Relaxed structures: Fm-3m SrO(100) on Immm CsS(011)

7 cells of SrO(100) on 3 of CsS(011), with [001] along [100]; the film is strained by −0.3% and −4.1% in the plane and +1.4% along its normal. The learned potential PET-MAD placed the film on the substrate, for up to three pairs of terminations. DFT then relaxed up to 6 Å on each side of the interface, with the rest of the substrate held and the rest of the film rigid, and the same atoms of each slab alone.

The interface (24 Cs, 49 O, 24 S and 49 Sr atoms), relaxed in r2SCAN+rVV10:
146
Lattice="5.1318 0 0 -2.5659 17.2792 0 0 0 51.2" pbc="T T F"
Cs -0.004 2.55 6.605
Cs 2.562 8.31 6.605
Cs -0.004 14.069 6.605
S 2.559 0.301 7.108
S -0.007 6.061 7.108
S 2.559 11.821 7.108
S 2.559 1.634 8.754
S -0.007 7.394 8.754
S 2.559 13.153 8.754
Cs 2.559 5.11 9.257
Cs -0.007 10.87 9.257
Cs 2.559 16.629 9.257
Cs 2.566 1.47 12.252
Cs 0 7.229 12.252
Cs 2.566 12.989 12.252
S 2.566 4.945 12.772
S 0 10.705 12.772
S 2.566 16.465 12.772
S 0 0.525 14.396
S 2.566 6.285 14.396
S 0 12.045 14.396
Cs 0 4.001 14.915
Cs 2.566 9.761 14.915
Cs 0 15.521 14.915
Cs 0 0.376 17.907
Cs 2.566 6.135 17.907
Cs 0 11.895 17.907
S 0 3.851 18.426
S 2.566 9.611 18.426
S 0 15.371 18.426
S 0 5.191 20.05
S 2.566 10.951 20.05
S 0 16.71 20.05
Cs 2.566 2.907 20.57
Cs 0 8.667 20.57
Cs 2.566 14.426 20.57
Cs -0.142 5.07 23.487
Cs 3.031 10.779 23.484
Cs -0.236 16.526 23.702
S 2.361 2.804 23.984
S 0.563 8.554 23.974
S 2.327 14.333 24.029
S 2.316 4.067 25.686
S 0.714 9.662 25.785
Cs -0.305 13.032 25.904
Cs -0.213 1.811 25.952
Cs 3.231 7.452 25.969
S 2.214 15.246 25.965
Sr 1.704 3.307 28.871
Sr -0.915 10.662 28.929
O -0.868 13.153 28.941
Sr -0.922 15.649 28.871
O 1.641 0.833 29
O 4.281 3.247 29.038
Sr 4.237 5.715 29.007
O 1.672 5.787 29.027
O -0.987 8.186 29.02
Sr 1.582 8.262 28.972
Sr 1.702 13.201 28.96
Sr 4.203 0.787 29.116
O 1.653 10.731 29.071
O 1.648 15.649 29.14
O 1.678 3.29 31.533
Sr 1.66 5.755 31.543
O 4.228 5.754 31.528
Sr -0.935 8.229 31.548
O 1.626 8.228 31.534
O -0.912 10.694 31.512
Sr -0.895 13.167 31.514
O 1.673 13.162 31.531
O -0.913 15.633 31.53
Sr 1.652 0.821 31.556
O 4.218 0.823 31.576
Sr 4.239 3.292 31.558
Sr 1.653 10.704 31.55
Sr 1.655 15.614 31.583
O 1.657 0.821 34.153
Sr 4.223 0.821 34.153
Sr 1.657 3.29 34.153
O 4.223 3.29 34.153
O 1.657 5.758 34.153
Sr 4.223 5.758 34.153
O -0.909 8.226 34.153
Sr 1.657 8.226 34.153
Sr -0.909 10.695 34.153
O 1.657 10.695 34.153
O -0.909 13.163 34.153
Sr 1.657 13.163 34.153
Sr -0.909 15.632 34.153
O 1.657 15.632 34.153
Sr 1.657 0.821 36.765
O 4.223 0.821 36.765
O 1.657 3.29 36.765
Sr 4.223 3.29 36.765
Sr 1.657 5.758 36.765
O 4.223 5.758 36.765
Sr -0.909 8.226 36.765
O 1.657 8.226 36.765
O -0.909 10.695 36.765
Sr 1.657 10.695 36.765
Sr -0.909 13.163 36.765
O 1.657 13.163 36.765
O -0.909 15.632 36.765
Sr 1.657 15.632 36.765
O 1.657 0.821 39.376
Sr 4.223 0.821 39.376
Sr 1.657 3.29 39.376
O 4.223 3.29 39.376
O 1.657 5.758 39.376
Sr 4.223 5.758 39.376
O -0.909 8.226 39.376
Sr 1.657 8.226 39.376
Sr -0.909 10.695 39.376
O 1.657 10.695 39.376
O -0.909 13.163 39.376
Sr 1.657 13.163 39.376
Sr -0.909 15.632 39.376
O 1.657 15.632 39.376
Sr 1.658 0.82 41.987
O 4.22 0.82 41.982
O 1.654 3.289 41.982
Sr 4.224 3.288 41.987
Sr 1.658 5.757 41.987
O 4.22 5.757 41.982
Sr -0.908 8.225 41.987
O 1.655 8.226 41.982
O -0.911 10.694 41.982
Sr 1.658 10.694 41.987
Sr -0.908 13.162 41.987
O 1.654 13.163 41.982
O -0.911 15.631 41.982
Sr 1.658 15.631 41.987
O 1.655 0.816 44.493
O 4.221 3.284 44.493
O 1.655 5.752 44.493
O -0.911 8.221 44.493
O 1.655 10.689 44.493
O -0.911 13.158 44.493
O 1.655 15.626 44.493
Sr 4.222 0.818 44.578
Sr 1.656 3.286 44.578
Sr 4.222 5.755 44.578
Sr 1.656 8.223 44.578
Sr -0.91 10.691 44.578
Sr 1.656 13.16 44.578
Sr -0.91 15.628 44.578

The strained slab of Fm-3m SrO(100) alone (49 O and 49 Sr atoms), relaxed in r2SCAN+rVV10:
98
Lattice="5.1318 0 0 -2.5659 17.2792 0 0 0 28.8" pbc="T T F"
Sr 4.222 0.822 6.608
Sr 1.656 3.29 6.607
Sr 4.222 5.759 6.607
Sr 1.657 8.227 6.607
Sr -0.91 10.696 6.608
Sr 1.656 13.164 6.608
Sr -0.91 15.633 6.607
O 1.656 0.822 6.674
O 4.222 3.29 6.674
O 1.656 5.759 6.674
O -0.91 8.227 6.674
O 1.656 10.695 6.674
O -0.909 13.164 6.674
O 1.656 15.632 6.673
Sr 1.656 0.823 9.19
O 4.222 0.823 9.162
O 1.656 3.291 9.162
Sr 4.222 3.291 9.19
Sr 1.656 5.76 9.19
O 4.222 5.76 9.162
Sr -0.909 8.228 9.19
O 1.656 8.228 9.162
O -0.91 10.697 9.162
Sr 1.656 10.697 9.19
Sr -0.91 13.165 9.19
O 1.656 13.165 9.162
O -0.91 15.633 9.162
Sr 1.656 15.634 9.189
O 1.657 0.824 11.789
Sr 4.223 0.824 11.789
Sr 1.657 3.293 11.789
O 4.223 3.293 11.789
O 1.657 5.761 11.789
Sr 4.223 5.761 11.789
O -0.909 8.229 11.789
Sr 1.657 8.229 11.789
Sr -0.909 10.698 11.789
O 1.657 10.698 11.789
O -0.909 13.166 11.789
Sr 1.657 13.166 11.789
Sr -0.909 15.635 11.789
O 1.657 15.635 11.789
Sr 1.657 0.824 14.401
O 4.223 0.824 14.401
O 1.657 3.293 14.401
Sr 4.223 3.293 14.401
Sr 1.657 5.761 14.401
O 4.223 5.761 14.401
Sr -0.909 8.229 14.401
O 1.657 8.229 14.401
O -0.909 10.698 14.401
Sr 1.657 10.698 14.401
Sr -0.909 13.166 14.401
O 1.657 13.166 14.401
O -0.909 15.635 14.401
Sr 1.657 15.635 14.401
O 1.657 0.824 17.012
Sr 4.223 0.824 17.012
Sr 1.657 3.293 17.012
O 4.223 3.293 17.012
O 1.657 5.761 17.012
Sr 4.223 5.761 17.012
O -0.909 8.229 17.012
Sr 1.657 8.229 17.012
Sr -0.909 10.698 17.012
O 1.657 10.698 17.012
O -0.909 13.166 17.012
Sr 1.657 13.166 17.012
Sr -0.909 15.635 17.012
O 1.657 15.635 17.012
Sr 1.658 0.823 19.623
O 4.221 0.823 19.618
O 1.655 3.292 19.618
Sr 4.224 3.291 19.623
Sr 1.658 5.76 19.623
O 4.221 5.76 19.618
Sr -0.908 8.228 19.623
O 1.655 8.229 19.618
O -0.911 10.697 19.618
Sr 1.658 10.697 19.623
Sr -0.908 13.165 19.623
O 1.655 13.166 19.618
O -0.911 15.634 19.618
Sr 1.658 15.634 19.623
O 1.656 0.819 22.13
O 4.221 3.287 22.13
O 1.656 5.755 22.13
O -0.91 8.224 22.13
O 1.656 10.692 22.13
O -0.91 13.161 22.13
O 1.656 15.629 22.13
Sr 4.222 0.821 22.214
Sr 1.656 3.289 22.214
Sr 4.222 5.758 22.214
Sr 1.656 8.226 22.214
Sr -0.91 10.694 22.214
Sr 1.656 13.163 22.214
Sr -0.91 15.631 22.214
